Relaxed structures from a DFT study of these cases:
- a C dangling bond (backed by three Si) with N in place of the C near the interface of SiO2 on the polar faces of 4H-SiC
- a C dangling bond (backed by three Si) near the interface of SiO2 on the polar faces of 4H-SiC

They can include metastable forms and reference structures, such as a clean host or a free molecule. Learned potentials proposed many of the starting structures, and made any amorphous part.

A periodic cell (C90H7NO63Si120, charge -2), relaxed in r2SCAN:
281
Lattice="11.0972 0 0 -0.4268 11.089 0 -0.8096 0.6209 25.9901" pbc="T T T"
C 4.041 4.618 0.493
C 4.907 1.645 0.633
C 3.174 7.645 0.62
C 10.875 0.131 0.748
C 7.961 1.058 0.731
C 0.998 5.269 0.72
C 6.161 6.86 0.693
C 8.288 9.036 0.695
C 2.314 10.604 0.75
C 10.052 3.045 0.763
C 7.044 3.893 0.763
C 9.196 6.065 0.8
C 0.196 8.282 0.793
C 5.309 9.823 0.776
N 1.906 2.376 0.895
Si 3.586 2.885 1.24
Si 2.769 5.862 1.169
Si 6.579 2.188 1.345
Si 5.732 5.117 1.296
Si 7.863 7.322 1.347
Si 4.884 8.09 1.336
Si 1.897 8.843 1.337
Si 7.04 10.329 1.274
Si 1.472 0.719 1.389
Si 0.654 3.53 1.375
Si 8.758 4.313 1.372
Si -0.211 6.571 1.433
Si 10.001 9.508 1.372
Si 4.037 11.053 1.356
Si 9.649 1.37 1.49
C 2.757 5.84 3.118
C 6.591 2.149 3.226
C 3.621 2.898 3.166
C 8.741 4.35 3.247
C 5.729 5.109 3.19
C 7.88 7.314 3.226
C 4.88 8.074 3.212
C 1.909 8.805 3.223
C 7.038 10.305 3.187
C 4.037 11.039 3.234
C 1.471 0.661 3.264
C 9.604 1.389 3.323
C 0.621 3.609 3.251
C -0.219 6.572 3.28
C 10.004 9.524 3.252
Si 5.31 3.381 3.83
Si 2.336 4.12 3.823
Si 7.439 5.586 3.845
Si 4.451 6.339 3.812
Si 1.5 7.064 3.845
Si 6.593 8.566 3.828
Si 6.177 0.423 3.854
Si 3.182 1.175 3.859
Si 0.213 1.893 3.907
Si 8.296 2.622 3.883
Si 10.452 4.837 3.879
Si 9.585 7.801 3.876
Si 3.61 9.306 3.86
Si 0.624 10.023 3.875
Si 8.724 10.753 3.89
C 6.165 0.399 5.75
C 5.308 3.361 5.74
C 2.34 4.106 5.735
C 7.439 5.578 5.738
C 4.449 6.324 5.723
C 1.49 7.056 5.741
C 6.587 8.545 5.732
C 3.181 1.152 5.762
C 0.196 1.88 5.79
C 8.293 2.615 5.765
C 10.438 4.832 5.763
C 9.581 7.79 5.763
C 3.603 9.284 5.755
C 0.618 10.01 5.773
C 8.721 10.738 5.774
Si 1.478 0.653 6.4
Si 9.575 1.381 6.383
Si 6.584 2.122 6.375
Si 3.609 2.875 6.384
Si 0.637 3.613 6.378
Si 8.723 4.345 6.365
Si 5.728 5.094 6.356
Si 2.757 5.828 6.377
Si -0.218 6.562 6.367
Si 7.861 7.31 6.358
Si 4.882 8.05 6.367
Si 1.905 8.781 6.385
Si 10.007 9.516 6.393
Si 7.011 10.263 6.391
Si 4.034 11.007 6.387
C 8.729 4.352 8.25
C 5.728 5.106 8.245
C -0.214 6.577 8.249
C 7.864 7.325 8.241
C 1.479 0.664 8.294
C 9.576 1.388 8.261
C 6.581 2.121 8.264
C 3.614 2.882 8.289
C 0.642 3.622 8.261
C 2.759 5.836 8.282
C 4.886 8.059 8.268
C 1.908 8.79 8.281
C 10.01 9.531 8.282
C 7.014 10.273 8.287
C 4.035 11.016 8.289
Si 6.994 3.854 8.841
Si 9.163 6.107 8.833
Si 7.874 0.913 8.916
Si 4.882 1.647 8.941
Si 1.91 2.397 8.924
Si 10.037 3.105 8.856
Si 4.035 4.606 8.919
Si 1.052 5.342 8.91
Si 6.164 6.827 8.89
Si 3.189 7.561 8.916
Si 0.198 8.299 8.902
Si 8.297 9.042 8.904
Si 5.309 9.78 8.92
Si 2.331 10.519 8.917
Si -0.664 11.261 8.909
C 10.05 3.102 10.721
C 6.99 3.854 10.698
C 9.163 6.12 10.688
C 7.881 0.927 10.834
C 1.912 2.413 10.834
C 4.04 4.614 10.828
C 1.053 5.346 10.826
C 6.17 6.832 10.793
C 3.194 7.572 10.829
C 0.197 8.3 10.795
C 8.298 9.051 10.801
C 5.311 9.787 10.831
C 2.329 10.527 10.811
C -0.665 11.274 10.802
C 4.883 1.65 10.87
Si 8.733 4.358 11.125
Si 1.472 0.678 11.414
Si 5.773 5.091 11.401
Si -0.26 6.565 11.406
Si 7.886 7.302 11.398
Si 1.897 8.802 11.423
Si 10.015 9.543 11.401
Si 7.023 10.281 11.444
Si 9.595 1.43 11.458
Si 6.604 2.171 11.458
Si 3.607 2.902 11.5
Si 0.602 3.62 11.464
Si 2.766 5.845 11.457
Si 4.904 8.06 11.468
Si 4.023 11 11.479
C 8.736 4.335 12.854
C 1.477 0.67 13.277
C 5.813 5.075 13.285
C -0.287 6.532 13.309
C 7.899 7.269 13.299
C 1.876 8.79 13.306
C 10.015 9.558 13.277
C 7.02 10.276 13.34
C 9.585 1.451 13.439
C 6.617 2.173 13.396
C 0.564 3.622 13.42
C 2.779 5.854 13.37
C 4.917 8.05 13.418
C 4.02 10.975 13.409
C 3.579 2.915 13.47
Si 7.632 5.439 13.827
Si 8.354 2.868 13.914
Si 10.199 4.793 13.876
Si 4.55 6.293 13.927
Si 1.415 7.066 13.906
Si 9.595 7.813 13.85
Si 0.616 10.04 13.893
Si 8.728 10.78 13.937
Si 6.169 0.425 13.968
Si 3.162 1.143 13.965
Si 0.224 1.871 13.99
Si 5.344 3.407 13.96
Si 2.246 4.188 14.046
Si 6.66 8.522 13.971
Si 3.556 9.212 14.035
C 8.721 4.4 15.177
H 1.258 7.136 15.354
O 9.537 7.947 15.491
O 0.671 10.205 15.548
O 6.045 0.423 15.591
O 2.959 1.022 15.604
O 5.494 3.613 15.606
O 4.77 6.157 15.568
O 6.983 8.566 15.614
O 8.733 10.522 15.576
O 0.425 1.655 15.665
O 2.013 4.463 15.675
O 3.326 8.943 15.664
Si 8.485 9.009 16.133
Si 1.53 0.543 16.222
H 8.703 4.443 16.263
Si 5.181 4.906 16.523
Si 6.206 0.748 17.145
H 10.383 1.738 17.072
Si 2.403 5.126 17.104
O 2.439 6.744 17.116
Si 3.075 8.241 17.114
O 7.428 1.788 17.323
O 3.885 4.57 17.438
O 4.869 1.456 17.748
O 6.275 5.274 17.656
O 8.75 8.964 17.706
O 4.537 8.173 17.795
O 1.227 11.504 17.829
O 10.002 1.532 17.94
O 6.066 10.411 17.881
O 2.089 9.1 18.077
O 1.497 4.576 18.331
Si 8.595 2.15 18.38
O 8.714 3.771 18.526
Si 5.569 9.066 18.641
O 8.941 6.484 18.698
Si 8.386 7.993 18.938
Si 1.476 10.326 18.94
Si 4.548 2.213 19.148
O 6.774 8.07 19.052
Si 5.876 5.035 19.248
O 2.986 2.598 19.291
O 5.485 3.479 19.421
Si 8.694 5.079 19.483
O 0.056 10.023 19.643
Si 1.876 3.703 19.657
H 4.828 5.931 19.724
O 8.152 1.442 19.769
O 4.839 9.545 19.988
O 7.219 5.233 20.135
O 0.518 2.999 20.193
O 2.499 10.669 20.173
O 4.966 1.157 20.289
O 9.045 8.592 20.273
O 9.798 4.879 20.637
Si 4.053 10.762 20.68
Si 10.088 9.698 20.817
O 2.429 4.654 20.876
Si 8.656 1.169 21.277
Si -0.524 3.61 21.292
O 9.246 10.992 21.305
O 9.506 2.486 21.707
O 1.055 6.706 21.742
O -0.225 9.032 22.063
O 7.333 0.939 22.199
Si 1.649 5.255 22.177
O 4.518 10.669 22.226
O 0.404 4.227 22.485
Si 0.207 7.648 22.758
Si 5.615 11.53 23.079
O 9.979 6.804 23.194
O 2.53 5.515 23.5
O 5.203 1.571 23.833
O 1.166 7.939 24.027
O 8.863 4.463 24.079
O 4.122 3.712 24.197
O 2.604 1.611 24.332
O 9.75 2.022 24.281
O 5.061 6.007 24.301
O 3.946 8.216 24.262
O 6.677 8.255 24.271
O 2.389 10.146 24.332
O 8.712 10.381 24.32
O 6.17 10.658 24.299
O 0.001 11.238 24.313
Si 9.609 5.882 24.47
Si 3.67 5.176 24.613
Si 4.054 2.221 24.748
Si 5.319 7.524 24.825
Si 2.452 8.592 24.772
Si 7.324 9.675 24.84
Si 1.495 11.352 24.902
Si 9.641 11.633 24.881
Si 8.812 3.124 25.037
O 7.446 2.163 25.314
O -0.07 5.691 25.269
O 8.56 6.772 25.336
H 6.262 4.499 25.659
H -0.636 8.86 25.688
H 4.465 10.456 25.675

A periodic cell (C90H7NO63Si120), relaxed in r2SCAN:
281
Lattice="11.0972 0 0 -0.4268 11.089 0 -0.8096 0.6209 25.9901" pbc="T T T"
C 4.039 4.611 0.502
C 4.898 1.64 0.643
C 3.17 7.632 0.622
C 7.956 1.043 0.726
C 0.99 5.265 0.717
C 6.155 6.855 0.697
C 8.282 9.027 0.696
C 10.871 0.126 0.753
C 10.05 3.032 0.773
C 7.042 3.883 0.766
C 9.193 6.059 0.804
C 0.19 8.277 0.795
C 5.304 9.816 0.777
C 2.311 10.591 0.751
N 1.896 2.367 0.904
Si 3.572 2.879 1.238
Si 2.757 5.854 1.166
Si 6.583 2.175 1.339
Si 5.736 5.115 1.288
Si 7.859 7.314 1.345
Si 4.879 8.084 1.329
Si 1.894 8.83 1.336
Si 7.035 10.319 1.264
Si 1.473 0.704 1.38
Si 0.651 3.533 1.37
Si 8.756 4.307 1.379
Si -0.213 6.566 1.43
Si 9.996 9.5 1.368
Si 4.032 11.043 1.358
Si 9.633 1.359 1.488
C 2.753 5.841 3.121
C 6.594 2.148 3.228
C 3.623 2.897 3.165
C 5.73 5.106 3.188
C 7.879 7.315 3.227
C 4.88 8.07 3.212
C 1.907 8.806 3.225
C 7.036 10.309 3.185
C 4.035 11.034 3.237
C 1.468 0.664 3.261
C 9.604 1.384 3.323
C 0.622 3.605 3.253
C 8.74 4.35 3.252
C -0.217 6.567 3.283
C 10.004 9.519 3.251
Si 5.311 3.383 3.84
Si 2.342 4.123 3.821
Si 7.442 5.589 3.846
Si 4.451 6.338 3.818
Si 1.5 7.071 3.846
Si 6.594 8.567 3.831
Si 6.172 0.426 3.856
Si 3.185 1.177 3.858
Si 0.212 1.893 3.919
Si 8.299 2.628 3.882
Si 10.449 4.838 3.885
Si 9.585 7.801 3.88
Si 3.608 9.305 3.861
Si 0.62 10.025 3.877
Si 8.728 10.747 3.892
C 5.315 3.378 5.742
C 2.344 4.124 5.733
C 7.444 5.592 5.739
C 4.456 6.34 5.724
C 1.496 7.072 5.743
C 6.592 8.563 5.732
C 6.171 0.415 5.75
C 3.186 1.17 5.76
C 0.201 1.895 5.793
C 8.298 2.629 5.765
C 10.445 4.847 5.765
C 9.587 7.805 5.764
C 3.609 9.302 5.757
C 0.623 10.027 5.773
C 8.726 10.752 5.774
Si 1.482 0.666 6.403
Si 9.58 1.393 6.385
Si 6.587 2.136 6.376
Si 3.615 2.891 6.386
Si 0.641 3.627 6.381
Si 8.729 4.358 6.37
Si 5.732 5.109 6.359
Si 2.764 5.843 6.381
Si -0.215 6.576 6.369
Si 7.867 7.325 6.36
Si 4.886 8.065 6.369
Si 1.909 8.796 6.389
Si 10.012 9.529 6.397
Si 7.017 10.275 6.393
Si 4.039 11.024 6.39
C 8.732 4.357 8.248
C 5.728 5.112 8.244
C -0.211 6.582 8.247
C 7.864 7.332 8.237
C 1.48 0.67 8.293
C 9.578 1.391 8.258
C 6.583 2.127 8.26
C 3.615 2.886 8.286
C 0.645 3.628 8.26
C 2.76 5.842 8.28
C 4.888 8.064 8.265
C 1.908 8.797 8.28
C 10.012 9.535 8.282
C 7.016 10.28 8.286
C 4.036 11.021 8.287
Si 6.994 3.858 8.841
Si 9.164 6.114 8.83
Si 7.875 0.918 8.918
Si 4.884 1.652 8.941
Si 1.911 2.402 8.927
Si 10.04 3.107 8.854
Si 4.035 4.609 8.92
Si 1.054 5.347 8.914
Si 6.166 6.832 8.891
Si 3.19 7.567 8.919
Si 0.199 8.301 8.904
Si 8.297 9.046 8.906
Si 5.31 9.784 8.924
Si 2.332 10.523 8.919
Si -0.663 11.266 8.911
C 10.051 3.097 10.716
C 6.985 3.85 10.693
C 9.162 6.121 10.68
C 7.878 0.923 10.83
C 1.908 2.411 10.835
C 4.038 4.611 10.829
C 1.051 5.345 10.825
C 6.166 6.831 10.79
C 3.193 7.569 10.826
C 0.193 8.297 10.796
C 8.296 9.046 10.802
C 5.31 9.785 10.829
C 2.327 10.525 10.808
C -0.668 11.275 10.804
C 4.88 1.652 10.871
Si 8.732 4.356 11.112
Si 1.472 0.676 11.417
Si 5.771 5.094 11.398
Si -0.258 6.563 11.406
Si 7.882 7.301 11.397
Si 1.896 8.801 11.427
Si 10.013 9.544 11.405
Si 7.02 10.28 11.448
Si 9.587 1.427 11.46
Si 6.606 2.165 11.458
Si 3.601 2.903 11.506
Si 0.604 3.623 11.463
Si 2.764 5.845 11.462
Si 4.901 8.061 11.471
Si 4.021 10.999 11.485
C 8.738 4.341 12.837
C 1.476 0.679 13.275
C 5.814 5.082 13.28
C -0.287 6.536 13.31
C 7.899 7.273 13.296
C 1.877 8.798 13.303
C 10.015 9.56 13.276
C 7.019 10.281 13.337
C 9.583 1.454 13.44
C 6.618 2.178 13.393
C 0.564 3.628 13.419
C 2.782 5.861 13.369
C 4.918 8.056 13.415
C 4.018 10.982 13.408
C 3.582 2.922 13.47
Si 7.635 5.44 13.812
Si 8.354 2.881 13.895
Si 10.194 4.795 13.865
Si 4.552 6.3 13.934
Si 1.42 7.075 13.908
Si 9.594 7.818 13.862
Si 0.617 10.047 13.898
Si 8.728 10.78 13.941
Si 6.167 0.429 13.974
Si 3.162 1.149 13.972
Si 0.225 1.876 14.003
Si 5.346 3.414 13.973
Si 6.66 8.529 13.976
Si 3.555 9.218 14.043
Si 2.246 4.197 14.053
C 8.718 4.409 15.162
H 1.26 7.149 15.355
O 9.535 7.952 15.494
O 0.67 10.216 15.546
O 6.05 0.433 15.59
O 2.957 1.03 15.605
O 5.507 3.625 15.607
O 4.787 6.165 15.565
O 6.985 8.569 15.61
O 8.732 10.526 15.575
O 0.428 1.664 15.666
O 1.991 4.482 15.67
O 3.324 8.945 15.662
Si 8.483 9.015 16.145
Si 1.531 0.55 16.233
H 8.697 4.449 16.248
Si 5.181 4.915 16.533
H 10.392 1.752 17.104
Si 2.394 5.133 17.108
O 2.438 6.75 17.107
Si 3.074 8.247 17.122
Si 6.213 0.749 17.152
O 7.439 1.788 17.315
O 3.875 4.569 17.421
O 6.271 5.284 17.662
O 8.75 8.969 17.713
O 4.876 1.456 17.753
O 4.536 8.18 17.795
O 1.223 11.511 17.835
O 6.074 10.408 17.873
O 10.003 1.526 17.961
O 2.084 9.108 18.074
O 1.493 4.581 18.333
Si 8.594 2.154 18.387
O 8.715 3.777 18.517
Si 5.572 9.069 18.644
O 8.943 6.487 18.696
Si 8.385 7.992 18.945
Si 1.473 10.33 18.947
O 6.773 8.069 19.053
Si 4.55 2.217 19.151
O 2.987 2.602 19.285
Si 5.878 5.041 19.259
O 5.485 3.485 19.418
Si 8.697 5.082 19.481
O 0.054 10.026 19.649
Si 1.876 3.703 19.657
H 4.827 5.936 19.732
O 8.139 1.453 19.776
O 4.846 9.556 19.989
O 7.225 5.235 20.139
O 0.52 2.996 20.198
O 2.498 10.671 20.177
O 4.963 1.165 20.3
O 9.043 8.591 20.281
O 9.8 4.878 20.636
Si 4.051 10.768 20.679
Si 10.083 9.702 20.818
O 2.428 4.654 20.879
Si 8.654 1.174 21.277
Si -0.525 3.609 21.29
O 9.24 10.994 21.311
O 9.505 2.487 21.718
O 1.055 6.71 21.748
O -0.233 9.038 22.073
O 7.338 0.941 22.214
Si 1.643 5.255 22.173
O 4.511 10.671 22.231
O 0.397 4.231 22.491
Si 0.198 7.65 22.752
Si 5.616 11.523 23.075
O 9.973 6.802 23.199
O 2.524 5.515 23.506
O 5.213 1.558 23.856
O 1.149 7.935 24.039
O 8.844 4.46 24.098
O 4.118 3.703 24.212
O 2.604 1.602 24.347
O 9.761 2.02 24.29
O 5.065 5.992 24.317
O 3.94 8.196 24.265
O 6.68 8.239 24.282
O 2.396 10.135 24.346
O 8.713 10.371 24.333
O 6.165 10.646 24.303
O 0 11.222 24.319
Si 9.604 5.878 24.465
Si 3.665 5.17 24.604
Si 4.055 2.211 24.745
Si 5.317 7.514 24.819
Si 2.446 8.575 24.762
Si 7.32 9.666 24.833
Si 1.494 11.339 24.895
Si 9.64 11.626 24.875
Si 8.816 3.115 25.034
O 7.455 2.143 25.322
O -0.077 5.672 25.274
O 8.561 6.764 25.347
H 6.258 4.491 25.661
H -0.638 8.855 25.689
H 4.461 10.449 25.675

A periodic cell (C90H7NO63Si120, charge +2), relaxed in r2SCAN:
281
Lattice="11.0972 0 0 -0.4268 11.089 0 -0.8096 0.6209 25.9901" pbc="T T T"
C 4.034 4.608 0.494
C 4.896 1.639 0.637
C 3.171 7.631 0.611
C 10.872 0.126 0.744
C 7.96 1.044 0.71
C 0.982 5.26 0.696
C 6.158 6.853 0.688
C 8.286 9.027 0.688
C 2.312 10.591 0.742
C 10.047 3.028 0.762
C 7.039 3.879 0.756
C 9.199 6.051 0.781
C 0.194 8.279 0.785
C 5.304 9.816 0.768
N 1.894 2.367 0.899
Si 3.57 2.879 1.227
Si 2.758 5.86 1.155
Si 6.574 2.173 1.328
Si 5.73 5.115 1.277
Si 7.854 7.325 1.336
Si 4.878 8.086 1.317
Si 1.899 8.836 1.325
Si 7.032 10.321 1.25
Si 4.029 11.044 1.347
Si 1.473 0.704 1.369
Si 0.646 3.527 1.36
Si 8.752 4.299 1.367
Si -0.21 6.58 1.425
Si 9.995 9.506 1.359
Si 9.634 1.358 1.479
C 2.751 5.838 3.113
C 6.596 2.143 3.218
C 3.623 2.894 3.159
C 0.621 3.604 3.246
C 8.74 4.349 3.243
C 5.73 5.103 3.18
C 7.882 7.311 3.218
C 4.881 8.067 3.204
C 1.908 8.805 3.218
C 10.007 9.517 3.244
C 7.039 10.307 3.176
C 4.036 11.031 3.23
C 1.469 0.662 3.254
C 9.605 1.383 3.317
C -0.216 6.565 3.273
Si 5.308 3.382 3.832
Si 2.34 4.122 3.814
Si 7.439 5.587 3.838
Si 4.45 6.338 3.812
Si 1.502 7.074 3.841
Si 6.592 8.569 3.823
Si 6.17 0.425 3.85
Si 3.184 1.176 3.852
Si 0.212 1.893 3.913
Si 8.299 2.627 3.875
Si 10.448 4.836 3.876
Si 9.584 7.805 3.876
Si 3.608 9.306 3.856
Si 0.622 10.027 3.872
Si 8.728 10.749 3.886
C 6.173 0.411 5.745
C 5.317 3.374 5.735
C 2.346 4.121 5.728
C 7.445 5.59 5.733
C 4.457 6.337 5.717
C 1.498 7.07 5.737
C 6.594 8.56 5.724
C 3.188 1.167 5.755
C 0.204 1.893 5.789
C 8.3 2.626 5.758
C 10.446 4.844 5.758
C 9.589 7.802 5.759
C 3.611 9.299 5.751
C 0.626 10.024 5.768
C 8.728 10.749 5.769
Si 1.486 0.662 6.4
Si 9.584 1.39 6.382
Si 6.591 2.13 6.373
Si 3.617 2.886 6.383
Si 0.643 3.623 6.377
Si 8.732 4.354 6.365
Si 5.735 5.103 6.354
Si 2.767 5.837 6.377
Si -0.211 6.572 6.365
Si 7.87 7.32 6.356
Si 4.889 8.059 6.365
Si 1.912 8.792 6.386
Si 10.017 9.526 6.394
Si 7.021 10.271 6.39
Si 4.042 11.019 6.387
C 8.732 4.355 8.244
C 5.728 5.11 8.238
C -0.21 6.58 8.243
C 7.864 7.33 8.232
C 1.481 0.669 8.29
C 9.578 1.389 8.256
C 6.583 2.124 8.257
C 3.616 2.884 8.283
C 0.646 3.627 8.258
C 2.762 5.841 8.276
C 4.889 8.062 8.261
C 1.91 8.795 8.277
C 10.013 9.534 8.279
C 7.016 10.277 8.282
C 4.037 11.019 8.284
Si 6.996 3.853 8.84
Si 9.168 6.111 8.829
Si 7.878 0.913 8.921
Si 4.887 1.647 8.944
Si 1.914 2.397 8.93
Si 10.043 3.103 8.857
Si 4.038 4.604 8.921
Si 1.058 5.343 8.916
Si 6.169 6.827 8.891
Si 3.194 7.562 8.921
Si 0.203 8.297 8.906
Si 8.301 9.042 8.907
Si 5.313 9.779 8.925
Si 2.336 10.518 8.92
Si -0.659 11.262 8.914
C 10.053 3.093 10.719
C 6.983 3.847 10.69
C 9.162 6.12 10.677
C 7.879 0.922 10.829
C 1.908 2.41 10.833
C 4.038 4.61 10.826
C 1.053 5.343 10.823
C 6.167 6.83 10.786
C 3.194 7.568 10.824
C 0.194 8.295 10.794
C 8.296 9.044 10.8
C 5.31 9.783 10.827
C 2.328 10.524 10.806
C -0.668 11.275 10.802
C 4.88 1.65 10.87
Si 8.724 4.362 11.115
Si 1.47 0.679 11.424
Si 5.767 5.096 11.404
Si -0.261 6.564 11.414
Si 7.878 7.303 11.404
Si 1.893 8.802 11.435
Si 10.01 9.546 11.413
Si 9.583 1.427 11.473
Si 6.603 2.166 11.468
Si 3.599 2.905 11.517
Si 0.602 3.626 11.475
Si 2.762 5.847 11.471
Si 4.899 8.063 11.48
Si 7.017 10.282 11.456
Si 4.019 11 11.494
C 8.747 4.329 12.838
C 1.479 0.676 13.274
C 5.821 5.077 13.278
C -0.284 6.532 13.311
C 7.904 7.266 13.294
C 1.879 8.795 13.303
C 10.018 9.556 13.277
C 7.022 10.277 13.338
C 9.586 1.449 13.441
C 6.621 2.174 13.394
C 0.568 3.624 13.418
C 2.786 5.858 13.371
C 4.922 8.053 13.415
C 4.02 10.977 13.408
C 3.585 2.92 13.472
Si 7.636 5.438 13.822
Si 8.353 2.879 13.908
Si 10.194 4.794 13.876
Si 4.555 6.299 13.946
Si 1.419 7.075 13.92
Si 9.594 7.817 13.874
Si 0.617 10.048 13.909
Si 6.166 0.427 13.988
Si 3.163 1.148 13.983
Si 0.227 1.874 14.017
Si 5.347 3.413 13.987
Si 6.661 8.527 13.987
Si 8.727 10.777 13.954
Si 2.244 4.198 14.068
Si 3.554 9.215 14.057
C 8.714 4.411 15.166
H 1.255 7.149 15.365
O 9.535 7.95 15.499
O 0.669 10.219 15.548
O 6.046 0.43 15.595
O 2.958 1.026 15.608
O 5.516 3.628 15.61
O 4.798 6.162 15.566
O 6.989 8.564 15.611
O 8.733 10.521 15.579
O 0.435 1.666 15.667
O 1.978 4.486 15.672
O 3.32 8.936 15.663
Si 1.533 0.549 16.249
Si 8.484 9.012 16.162
H 8.691 4.453 16.252
Si 5.182 4.914 16.548
H 10.41 1.781 17.139
Si 2.387 5.132 17.121
O 2.435 6.747 17.101
Si 3.072 8.244 17.136
Si 6.218 0.744 17.165
O 7.448 1.781 17.305
O 3.868 4.561 17.414
O 6.269 5.285 17.672
O 8.751 8.967 17.724
O 4.882 1.451 17.759
O 4.538 8.176 17.794
O 1.223 11.512 17.843
O 6.08 10.397 17.87
O 10.004 1.521 17.976
O 2.08 9.111 18.073
O 1.486 4.573 18.338
Si 8.592 2.155 18.39
O 8.713 3.778 18.505
O 8.943 6.485 18.693
Si 5.574 9.063 18.65
Si 8.384 7.986 18.957
Si 1.468 10.327 18.956
O 6.772 8.061 19.057
Si 4.551 2.213 19.159
O 2.988 2.597 19.281
Si 5.881 5.039 19.274
O 5.486 3.483 19.419
Si 8.7 5.079 19.477
O 0.045 10.025 19.644
Si 1.874 3.691 19.662
H 4.828 5.933 19.744
O 8.126 1.457 19.776
O 4.841 9.554 19.988
O 7.232 5.23 20.146
O 0.523 2.983 20.206
O 2.491 10.665 20.185
O 4.959 1.161 20.308
O 9.04 8.585 20.292
O 9.807 4.874 20.628
Si 4.045 10.762 20.68
Si 10.076 9.706 20.816
O 2.426 4.647 20.881
Si 8.648 1.176 21.274
Si -0.527 3.604 21.288
O 9.233 10.996 21.311
O 9.498 2.489 21.721
O 1.058 6.714 21.742
O -0.231 9.05 22.075
O 7.337 0.939 22.221
Si 1.636 5.253 22.164
O 4.505 10.662 22.234
O 0.388 4.237 22.494
Si 0.201 7.658 22.735
Si 5.613 11.515 23.065
O 9.973 6.809 23.187
O 2.513 5.514 23.506
O 5.216 1.545 23.867
O 1.145 7.936 24.035
O 8.833 4.463 24.096
O 4.128 3.703 24.21
O 2.596 1.61 24.345
O 9.76 2.018 24.285
O 5.067 5.988 24.315
O 3.946 8.198 24.259
O 6.697 8.223 24.284
O 2.406 10.138 24.343
O 8.718 10.363 24.329
O 6.16 10.634 24.3
O 0.002 11.215 24.313
Si 9.604 5.875 24.435
Si 3.664 5.169 24.584
Si 4.054 2.209 24.73
Si 2.447 8.575 24.741
Si 5.321 7.511 24.802
Si 7.323 9.662 24.815
Si 1.496 11.34 24.878
Si 9.642 11.621 24.857
Si 8.813 3.111 25.018
O 7.452 2.137 25.318
O -0.086 5.686 25.273
O 8.58 6.768 25.349
H 6.253 4.485 25.651
H -0.635 8.855 25.679
H 4.463 10.447 25.666
